Relaxed structures from a DFT study of one Ti atom on free-standing monolayer 1H-WSe2 with two neighbouring empty Se columns

They can include metastable forms and reference structures, such as a clean host or a free molecule. Learned potentials proposed many of the starting structures, and made any amorphous part.

A slab (Se50TiW27), relaxed in r2SCAN+rVV10:
78
Lattice="14.8463 8.5715 0 -14.8463 8.5715 0 0 0 17" pbc="T T F"
Se 0.709 4.169 6.71
Se 4.072 4.213 6.702
Se -5.758 4.307 6.713
Se -2.453 4.29 6.71
Se -10.871 7.107 6.694
Se 2.462 7.078 6.731
Se 5.812 7.117 6.717
Se -7.469 7.175 6.723
Se -4.127 7.184 6.723
Se -0.835 7.161 6.731
Se 9.218 7.201 6.744
Se -9.157 9.998 6.7
Se 0.834 10.001 6.733
Se 4.152 9.963 6.713
Se 7.488 9.995 6.71
Se -5.758 10.053 6.733
Se -2.436 10.064 6.747
Se 10.89 10.064 6.711
Se 2.523 12.848 6.684
Se 5.794 12.842 6.711
Se -7.388 12.875 6.733
Se -3.993 12.964 6.769
Se -0.72 12.975 6.758
Se -2.107 15.918 6.8
Se 2.024 1.19 6.954
W -10.855 10.871 8.3
W -2.285 2.444 8.381
W 2.419 5.135 8.376
W -7.424 5.248 8.371
W 5.759 5.206 8.373
W -4.124 5.269 8.382
W -0.844 5.253 8.404
W 9.145 5.285 8.393
W -12.597 7.672 8.433
W -9.182 8.097 8.366
W -5.789 8.132 8.381
W -2.473 8.135 8.398
W 0.827 8.082 8.39
W 4.143 8.054 8.375
W 7.488 8.095 8.376
W 10.905 8.208 8.389
W 2.507 10.931 8.38
W 5.813 10.929 8.372
W -7.453 10.956 8.378
W -4.086 11.021 8.403
W -0.767 11.001 8.41
W 9.136 10.974 8.375
W 4.135 13.789 8.384
W -2.318 13.939 8.442
W 0.996 13.883 8.387
W 0.321 2.397 8.451
W 14.343 8.417 8.457
Se 4.063 4.168 9.994
Se -5.77 4.307 10.036
Se 7.44 4.3 10.028
Se 2.479 7.071 10.028
Se 5.808 7.114 10.029
Se -7.479 7.176 10.02
Se -4.141 7.176 10.05
Se 9.192 7.209 10.026
Se -9.2 9.997 9.994
Se -5.782 10.042 10.041
Se 4.16 9.962 10.038
Se 7.484 9.998 10.035
Se 10.862 10.081 10.039
Se 5.803 12.837 10.038
Se 0.744 4.197 10.112
Se -2.468 4.282 10.062
Se -10.824 7.113 10.088
Se -0.831 7.165 10.064
Se 12.607 7.36 10.127
Se -2.448 10.049 10.063
Se 0.862 9.986 10.054
Se 2.522 12.841 10.067
Se -4.04 12.946 10.058
Se -0.718 12.947 10.125
Se -13.59 9.282 10.251
Ti 0.251 15.464 10.316

A slab (Se50TiW27), relaxed in r2SCAN+rVV10:
78
Lattice="14.8463 8.5715 0 -14.8463 8.5715 0 0 0 17" pbc="T T F"
Se 0.778 4.246 6.809
Se -2.411 4.288 6.82
Se -0.809 7.172 6.838
Se -2.459 10.021 6.84
Se 0.87 10.002 6.842
Se -4.071 12.876 6.849
Se -0.728 12.901 6.829
Se 2.45 12.917 6.849
Se -2.256 15.76 6.761
Se 2.161 1.27 6.894
Se 4.096 4.205 6.885
Se -5.746 4.265 6.88
Se -7.479 7.146 6.881
Se 2.508 7.122 6.852
Se 5.831 7.131 6.883
Se -10.887 7.162 6.892
Se -4.133 7.153 6.853
Se 9.208 7.18 6.897
Se -9.181 9.988 6.902
Se -5.801 10.008 6.871
Se 4.173 10.004 6.868
Se 7.526 10.003 6.893
Se 10.966 10.019 6.896
Se -7.407 12.857 6.879
Se 5.77 12.863 6.887
W -0.438 16.277 8.384
W 3.96 2.306 8.545
W -2.183 2.447 8.521
W 0.502 2.397 8.488
W -7.417 5.236 8.54
W -4.096 5.244 8.513
W 2.457 5.203 8.51
W 5.774 5.212 8.536
W -0.806 5.261 8.5
W -12.663 7.933 8.547
W -9.16 8.085 8.548
W -5.793 8.096 8.526
W -2.466 8.116 8.506
W 0.853 8.097 8.505
W 4.157 8.087 8.526
W 7.51 8.093 8.543
W 10.954 8.105 8.527
W -7.463 10.948 8.537
W 5.825 10.947 8.54
W 9.207 10.939 8.548
W -4.106 10.968 8.513
W -0.782 10.96 8.499
W 2.498 10.967 8.516
W -5.709 13.819 8.526
W -2.37 13.84 8.483
W 4.078 13.828 8.538
W 0.832 13.958 8.501
Ti -0.789 0.885 10.219
Se 2.083 1.258 10.24
Se 0.783 4.234 10.167
Se 4.08 4.231 10.177
Se -5.729 4.283 10.188
Se -2.415 4.295 10.179
Se -10.883 7.149 10.205
Se -7.461 7.149 10.196
Se 2.489 7.118 10.174
Se 5.819 7.132 10.188
Se -4.115 7.154 10.176
Se -0.809 7.168 10.169
Se 9.224 7.165 10.174
Se -9.172 9.993 10.189
Se -5.78 10.01 10.179
Se -2.446 10.022 10.17
Se 0.857 10 10.169
Se 4.152 10.002 10.186
Se 7.519 10 10.198
Se 11.002 9.994 10.211
Se -7.397 12.862 10.188
Se -4.042 12.882 10.167
Se -0.733 12.899 10.158
Se 2.423 12.911 10.185
Se 5.767 12.863 10.193
Se -2.137 15.743 10.19

A slab (Se50TiW27, net moment 2 μB), relaxed in r2SCAN+rVV10:
78
Lattice="14.8463 8.5715 0 -14.8463 8.5715 0 0 0 17" pbc="T T F"
Se -13.682 9.215 6.733
Se -10.802 7.116 6.797
Se 12.539 7.266 6.76
Se 10.849 10.089 6.83
Se 2.521 12.861 6.844
Se 0.758 4.168 6.858
Se -5.756 4.324 6.857
Se -2.44 4.287 6.851
Se 7.442 4.296 6.899
Se 2.466 7.066 6.916
Se 5.79 7.102 6.886
Se -7.452 7.191 6.887
Se -4.112 7.195 6.881
Se -0.82 7.161 6.895
Se 9.168 7.193 6.871
Se -9.198 10.016 6.94
Se 0.839 10.008 6.907
Se 4.148 9.961 6.874
Se 7.473 9.997 6.854
Se -5.759 10.055 6.901
Se -2.418 10.078 6.909
Se 5.809 12.844 6.859
Se -4.01 12.942 6.909
Se -0.664 13.007 6.926
Se 4.048 4.158 6.953
W 14.099 8.62 8.228
W -2.311 2.411 8.503
W 0.38 2.374 8.532
W -0.831 5.231 8.548
W -7.412 5.254 8.526
W -4.111 5.269 8.528
W 9.139 5.285 8.536
W -12.573 7.619 8.485
W -9.153 8.103 8.544
W -5.773 8.133 8.545
W 4.142 8.056 8.547
W 7.474 8.098 8.523
W 10.888 8.218 8.475
W 2.518 10.935 8.545
W 5.815 10.932 8.524
W 9.127 10.983 8.511
W 4.15 13.788 8.526
W -2.323 13.971 8.543
W 2.42 5.131 8.58
W 5.76 5.202 8.556
W -2.46 8.143 8.556
W 0.832 8.087 8.564
W -7.443 10.962 8.557
W -4.076 11.021 8.56
W -0.759 11.033 8.578
W 1.066 13.911 8.587
W -10.846 10.865 8.655
Se -12.782 9.73 10.071
Se 4.089 4.213 10.243
Se -5.755 4.307 10.183
Se -2.463 4.258 10.2
Se 7.46 4.31 10.201
Se -10.816 7.109 10.204
Se 2.476 7.087 10.212
Se 5.816 7.124 10.198
Se -7.453 7.166 10.189
Se -4.121 7.172 10.206
Se -0.828 7.15 10.219
Se 9.203 7.22 10.151
Se 12.592 7.368 10.205
Se -9.126 9.988 10.232
Se -5.758 10.046 10.208
Se 0.859 10.008 10.22
Se 4.171 9.969 10.201
Se 7.489 10.002 10.182
Se -2.431 10.067 10.223
Se 10.856 10.071 10.169
Se 2.555 12.836 10.242
Se 5.814 12.841 10.19
Se -4.018 12.969 10.187
Se -0.7 13.034 10.249
Ti 0.296 16.078 10.153
Se 0.724 4.173 10.267

A slab (Se50TiW27, net moment 2 μB), relaxed in r2SCAN+rVV10:
78
Lattice="14.8463 8.5715 0 -14.8463 8.5715 0 0 0 17" pbc="T T F"
Se -13.635 9.17 6.717
Se 0.743 4.266 6.763
Se -2.505 4.405 6.826
Se -10.766 7.033 6.771
Se 10.9 10.011 6.764
Se 2.566 12.795 6.818
Se 5.852 12.794 6.849
Se 4.047 4.138 6.917
Se -5.736 4.315 6.876
Se 2.489 7.078 6.876
Se 5.821 7.08 6.875
Se 9.197 7.148 6.876
Se -7.455 7.161 6.89
Se -4.14 7.212 6.888
Se -0.829 7.208 6.866
Se 4.186 9.933 6.863
Se -9.222 9.976 6.922
Se -5.786 10.036 6.897
Se 0.864 9.996 6.871
Se 7.522 9.97 6.861
Se -2.436 10.068 6.888
Se -7.403 12.841 6.896
Se -4.007 12.91 6.91
Se -0.64 12.962 6.892
Se -2.204 15.777 6.872
W -1.278 1.025 6.954
W 0.358 2.474 8.394
W -12.506 7.49 8.441
W -2.395 2.616 8.519
W 2.404 5.137 8.523
W -7.403 5.226 8.534
W 5.754 5.176 8.536
W -0.847 5.279 8.51
W 4.166 8.032 8.528
W -9.168 8.061 8.538
W 0.851 8.092 8.529
W 7.51 8.065 8.522
W 10.908 8.15 8.501
W -2.471 8.156 8.546
W -7.474 10.936 8.549
W 2.541 10.895 8.53
W 5.849 10.898 8.521
W -0.748 11.003 8.543
W 9.184 10.964 8.514
W 4.192 13.722 8.512
W -5.701 13.827 8.54
W 1.141 13.868 8.525
W -4.12 5.305 8.559
W -5.798 8.13 8.553
W -10.925 10.812 8.577
W -4.092 10.994 8.553
W -2.291 13.889 8.557
Ti -0.396 16.721 8.685
Se -13.018 9.581 9.924
Se 0.699 4.191 10.195
Se 4.037 4.154 10.179
Se -5.744 4.281 10.197
Se -10.837 7.05 10.215
Se -7.472 7.147 10.197
Se 2.484 7.066 10.177
Se 5.827 7.092 10.185
Se -4.132 7.211 10.22
Se -0.81 7.181 10.189
Se 9.217 7.18 10.166
Se 4.193 9.935 10.192
Se -9.21 9.96 10.189
Se -5.789 10.039 10.21
Se 0.872 9.991 10.196
Se 7.533 9.977 10.175
Se -2.426 10.066 10.211
Se 10.901 10.051 10.17
Se 2.575 12.809 10.232
Se 5.836 12.795 10.197
Se -7.407 12.851 10.192
Se -4.011 12.921 10.191
Se -0.631 12.972 10.191
Se -2.231 15.833 10.22
Se -2.431 4.415 10.283

A slab (Se50TiW27, net moment 2 μB), relaxed in r2SCAN+rVV10:
78
Lattice="14.8463 8.5715 0 -14.8463 8.5715 0 0 0 17" pbc="T T F"
Se 12.265 7.083 6.63
Se 2.763 12.719 6.725
Se -2.43 4.573 6.772
Se -10.741 7.051 6.8
Se 8.998 7.076 6.765
Se 11.058 10.027 6.843
Se -4.2 12.8 6.75
Se -0.598 13.067 6.845
Se 0.748 4.214 6.872
Se -5.659 4.322 6.877
Se 2.495 7.073 6.93
Se 5.786 7.074 6.898
Se -7.434 7.164 6.908
Se -4.116 7.275 6.885
Se -0.773 7.278 6.882
Se 4.257 9.904 6.878
Se -5.81 10.02 6.89
Se 0.928 10.035 6.869
Se 7.584 9.973 6.878
Se -2.401 10.111 6.877
Se -7.484 12.806 6.905
Se 5.951 12.784 6.859
Se 4.042 4.151 6.97
Se -9.216 9.98 6.957
Se 0.492 0.341 7.139
W 13.046 9.082 8.199
Ti -0.518 15.295 8.161
W -12.479 7.437 8.433
W 10.612 7.96 8.429
W -2.622 13.757 8.408
W -7.326 5.223 8.545
W 7.492 8.046 8.534
W -2.44 8.214 8.547
W 2.632 10.893 8.536
W 5.912 10.889 8.539
W -4.119 11.012 8.525
W 9.248 10.976 8.518
W -0.697 11.065 8.505
W 1.432 13.699 8.502
W 4.295 13.695 8.523
W -5.764 13.793 8.506
W 0.17 2.553 8.556
W -2.329 2.943 8.567
W 2.433 5.154 8.605
W 5.734 5.19 8.579
W -4.086 5.384 8.558
W -0.808 5.403 8.568
W 4.179 8.036 8.567
W -9.135 8.071 8.572
W -5.779 8.149 8.562
W 0.878 8.16 8.558
W -7.469 10.914 8.571
W -10.783 10.897 8.711
Se -12.746 9.742 9.786
Se 12.585 7.271 9.969
Se 11.047 9.975 10.045
Se -0.638 13.146 10.004
Se -5.668 4.287 10.204
Se -10.814 7.041 10.212
Se -7.43 7.14 10.213
Se 2.487 7.115 10.228
Se 5.829 7.105 10.224
Se 9.117 7.098 10.223
Se -4.105 7.281 10.23
Se -0.785 7.299 10.235
Se 4.257 9.934 10.22
Se -5.763 10.045 10.217
Se 7.608 9.978 10.182
Se 0.9 10.083 10.197
Se -2.384 10.153 10.175
Se -7.418 12.837 10.203
Se 5.93 12.789 10.215
Se -4.108 12.894 10.216
Se 0.711 4.239 10.288
Se 4.089 4.241 10.289
Se -9.11 9.952 10.277
Se 2.73 12.76 10.325
Se -2.427 4.556 10.37

A slab (Se50TiW27, net moment 2 μB), relaxed in r2SCAN+rVV10:
78
Lattice="14.8463 8.5715 0 -14.8463 8.5715 0 0 0 17" pbc="T T F"
Se -2.302 15.754 6.722
Se 0.751 4.277 6.798
Se 2.489 7.133 6.85
Se -0.837 7.175 6.846
Se -2.489 10.013 6.837
Se 0.851 10 6.839
Se -4.098 12.87 6.837
Se -0.759 12.872 6.808
Se 2.436 12.909 6.846
Se 2.135 1.3 6.923
Se 4.077 4.217 6.886
Se -5.766 4.275 6.892
Se -2.431 4.281 6.852
Se 7.418 4.288 6.876
Se 5.816 7.14 6.878
Se -10.928 7.174 6.912
Se -7.51 7.153 6.893
Se -4.161 7.15 6.865
Se 9.19 7.189 6.892
Se -9.209 9.991 6.91
Se -5.829 10.007 6.874
Se 4.159 10.008 6.864
Se 7.509 10.012 6.892
Se 10.972 10.041 6.916
Se 5.745 12.875 6.896
W -0.419 16.196 8.315
W 0.503 2.47 8.522
W -7.442 5.242 8.549
W -4.116 5.248 8.533
W 2.439 5.22 8.511
W 5.758 5.223 8.533
W -0.828 5.273 8.519
W -5.82 8.1 8.535
W -2.494 8.119 8.513
W 0.832 8.101 8.506
W 4.143 8.094 8.523
W 7.494 8.101 8.54
W 10.943 8.11 8.517
W -0.81 10.949 8.493
W -7.486 10.953 8.54
W -4.13 10.969 8.511
W 2.482 10.964 8.513
W 5.806 10.951 8.541
W -5.726 13.822 8.517
W -2.393 13.83 8.462
W 4.046 13.831 8.547
W 0.787 13.909 8.492
W 3.942 2.328 8.554
W -2.179 2.471 8.567
W -12.689 7.971 8.587
W -9.193 8.092 8.561
W 9.186 10.946 8.554
Ti -0.542 0.753 10.148
Se -5.756 4.285 10.2
Se -2.434 4.312 10.212
Se 0.776 4.286 10.196
Se 4.068 4.254 10.179
Se 7.433 4.301 10.184
Se -10.907 7.149 10.225
Se 2.476 7.134 10.174
Se 5.805 7.141 10.185
Se -7.488 7.155 10.205
Se -4.142 7.163 10.188
Se -0.831 7.186 10.178
Se 9.214 7.17 10.165
Se -9.192 10.004 10.196
Se -5.803 10.019 10.182
Se -2.474 10.025 10.171
Se 0.837 10.003 10.167
Se 4.135 10.005 10.186
Se 7.499 10.003 10.2
Se 10.972 10.002 10.2
Se -4.06 12.889 10.157
Se -0.774 12.88 10.155
Se 2.395 12.899 10.187
Se 5.74 12.865 10.198
Se -2.127 15.75 10.156
Se 2.087 1.301 10.278

A slab (Se50TiW27), relaxed in r2SCAN+rVV10:
78
Lattice="14.8463 8.5715 0 -14.8463 8.5715 0 0 0 17" pbc="T T F"
Se 1.13 0.668 6.708
Se 12.475 7.342 6.7
Ti 0.153 15.441 6.722
Se -0.715 12.926 6.807
Se -2.446 4.249 6.899
Se 0.791 4.155 6.901
Se -5.769 4.322 6.919
Se -0.818 7.129 6.919
Se 5.804 7.114 6.939
Se -10.874 7.163 6.922
Se -4.132 7.165 6.916
Se 9.143 7.195 6.912
Se -5.768 10.036 6.927
Se -2.439 10.032 6.899
Se 0.867 9.971 6.912
Se 4.162 9.955 6.924
Se 7.464 10.003 6.919
Se 10.804 10.078 6.89
Se 2.545 12.818 6.885
Se -7.399 12.866 6.94
Se -4.044 12.936 6.884
Se 5.804 12.851 6.918
Se 4.09 4.185 6.983
Se 2.487 7.064 6.952
Se -7.487 7.187 6.952
Se -9.172 10.006 6.979
W 13.936 8.704 8.335
W 10.863 8.178 8.536
W -0.764 10.998 8.543
W -2.322 13.969 8.467
W 0.446 2.343 8.568
W -2.352 2.354 8.552
W 2.447 5.135 8.614
W -0.826 5.201 8.575
W 5.778 5.215 8.603
W -7.423 5.254 8.59
W -4.111 5.252 8.579
W 9.15 5.288 8.561
W -12.673 7.639 8.556
W -9.177 8.116 8.618
W -5.78 8.125 8.587
W -2.466 8.12 8.569
W 0.833 8.073 8.583
W 4.15 8.057 8.597
W 7.479 8.1 8.585
W 2.515 10.918 8.583
W 5.805 10.938 8.586
W -7.429 10.956 8.596
W -4.07 11.02 8.555
W 9.112 10.983 8.576
W 1.027 13.846 8.563
W 4.139 13.796 8.573
W -10.774 10.908 8.699
Se -12.674 9.788 10.034
Se 12.752 7.399 10.116
Se -2.448 4.243 10.246
Se -5.756 4.311 10.245
Se -0.831 7.133 10.234
Se 2.471 7.088 10.247
Se -7.464 7.173 10.247
Se -4.115 7.168 10.24
Se 9.209 7.194 10.217
Se 0.832 10.004 10.23
Se 7.477 10.003 10.248
Se 10.84 10.043 10.227
Se -5.729 10.051 10.234
Se -2.423 10.061 10.212
Se -7.359 12.88 10.237
Se 5.793 12.852 10.249
Se -3.964 12.983 10.17
Se -0.716 13.001 10.171
Se 0.739 4.174 10.286
Se 4.117 4.241 10.299
Se -10.895 7.105 10.27
Se 5.822 7.128 10.256
Se -9.1 10 10.3
Se 4.157 9.968 10.255
Se 2.54 12.842 10.282

A slab (Se50TiW27, net moment 2 μB), relaxed in r2SCAN+rVV10:
78
Lattice="14.8463 8.5715 0 -14.8463 8.5715 0 0 0 17" pbc="T T F"
Se 1.142 0.694 6.735
Se 0.753 4.232 6.798
Se -2.454 4.327 6.845
Se -0.692 12.927 6.829
Se 2.486 12.889 6.849
Se -2.288 15.804 6.762
Se 4.067 4.172 6.939
Se -5.766 4.298 6.905
Se 7.435 4.3 6.898
Se -10.861 7.145 6.854
Se 2.493 7.096 6.886
Se 5.821 7.13 6.899
Se -7.5 7.177 6.915
Se -4.153 7.186 6.874
Se -0.826 7.183 6.859
Se 9.197 7.202 6.908
Se -5.807 10.038 6.886
Se -2.459 10.048 6.853
Se 0.86 9.999 6.856
Se 4.168 9.987 6.879
Se 7.512 10.012 6.907
Se 10.926 10.069 6.927
Se -4.039 12.919 6.871
Se 5.786 12.855 6.893
Se -9.227 10.001 6.952
W -0.333 16.478 8.228
W 0.305 2.447 8.488
W 2.433 5.167 8.544
W -4.124 5.287 8.546
W -0.838 5.274 8.527
W 9.14 5.275 8.535
W -12.603 7.715 8.528
W -5.805 8.133 8.547
W -2.478 8.145 8.524
W 0.837 8.101 8.526
W 4.15 8.079 8.544
W 10.929 8.15 8.543
W -4.102 10.999 8.523
W -0.778 10.989 8.51
W 2.501 10.951 8.526
W 4.109 13.809 8.546
W -2.291 13.897 8.475
W 0.926 13.94 8.501
W -2.274 2.542 8.59
W 5.765 5.219 8.556
W -7.434 5.251 8.563
W -9.199 8.105 8.579
W 7.5 8.105 8.558
W 5.815 10.944 8.554
W -7.468 10.962 8.555
W 9.166 10.972 8.577
W 3.979 2.32 8.654
Se 2.029 1.208 10.07
Se -3.998 12.935 10.15
Ti -0.785 0.794 10.155
Se 0.741 4.224 10.205
Se 4.08 4.248 10.232
Se -5.758 4.315 10.22
Se 7.455 4.309 10.2
Se -2.46 4.369 10.244
Se 2.473 7.109 10.189
Se 5.814 7.136 10.207
Se -7.478 7.176 10.211
Se -4.134 7.202 10.201
Se -0.826 7.189 10.19
Se 9.214 7.182 10.187
Se -9.16 10.009 10.242
Se -5.776 10.049 10.197
Se 0.845 10.009 10.182
Se 4.144 9.991 10.204
Se 7.494 10.007 10.222
Se 10.925 10.024 10.249
Se -2.446 10.06 10.181
Se -0.703 12.943 10.168
Se 2.45 12.884 10.198
Se 5.771 12.853 10.217
Se -2.177 15.799 10.205
Se -10.876 7.113 10.265

A slab (Se50TiW27, net moment 2 μB), relaxed in r2SCAN+rVV10:
78
Lattice="14.8463 8.5715 0 -14.8463 8.5715 0 0 0 17" pbc="T T F"
Se -2.481 4.486 6.57
Se 0.711 4.125 6.74
Se -5.758 4.29 6.748
Se -10.718 7.027 6.686
Se -4.133 7.263 6.729
Se 2.539 12.834 6.749
Se 4.046 4.133 6.809
Se 2.477 7.052 6.775
Se 5.808 7.075 6.803
Se 9.183 7.137 6.798
Se -7.424 7.153 6.751
Se -0.801 7.194 6.75
Se 4.171 9.933 6.776
Se -9.182 9.974 6.797
Se 0.868 10.013 6.781
Se 7.503 9.959 6.792
Se 10.82 9.998 6.821
Se -5.775 10.081 6.778
Se -2.424 10.098 6.779
Se 5.831 12.785 6.766
Se -7.401 12.858 6.82
Se -0.667 13.011 6.848
Se -12.74 9.701 6.878
Se -3.971 12.982 6.868
Se 12.884 7.473 7.174
W 0.381 2.307 8.443
W -2.53 2.818 8.364
W 2.389 5.115 8.428
W -7.394 5.234 8.416
W -0.862 5.25 8.394
W -4.134 5.353 8.385
W -12.347 7.676 8.428
W -9.105 8.046 8.417
W 4.136 8.025 8.44
W 0.855 8.088 8.423
W -5.783 8.154 8.413
W -2.461 8.16 8.412
W -10.919 10.773 8.436
W -7.47 10.936 8.448
W 2.542 10.914 8.445
W 5.829 10.886 8.444
W 9.143 10.973 8.432
W 4.183 13.741 8.435
W 5.732 5.16 8.457
W 10.766 8.037 8.545
W 7.493 8.051 8.464
W -4.087 11.008 8.455
W -0.747 11.004 8.457
W -5.715 13.838 8.492
W 1.089 13.848 8.497
W -2.286 13.894 8.575
W 13.218 9.281 8.987
Ti 0.001 16.102 9.184
Se 0.695 4.138 10.091
Se 4.017 4.13 10.078
Se -5.73 4.326 10.074
Se 2.462 7.047 10.083
Se -10.703 7.052 10.141
Se 5.782 7.079 10.103
Se -7.418 7.152 10.075
Se -4.133 7.235 10.073
Se -0.813 7.17 10.065
Se -12.929 9.578 10.076
Se -9.187 9.944 10.078
Se 4.173 9.927 10.108
Se -5.783 10.037 10.097
Se -2.426 10.047 10.101
Se 0.875 9.978 10.1
Se 7.509 9.98 10.106
Se 10.927 10.058 10.141
Se -7.433 12.831 10.112
Se 5.848 12.802 10.095
Se -4.035 12.885 10.144
Se -2.513 4.486 10.152
Se 9.097 7.133 10.191
Se 2.592 12.81 10.165
Se -0.62 12.911 10.165
Se -2.35 15.719 10.43
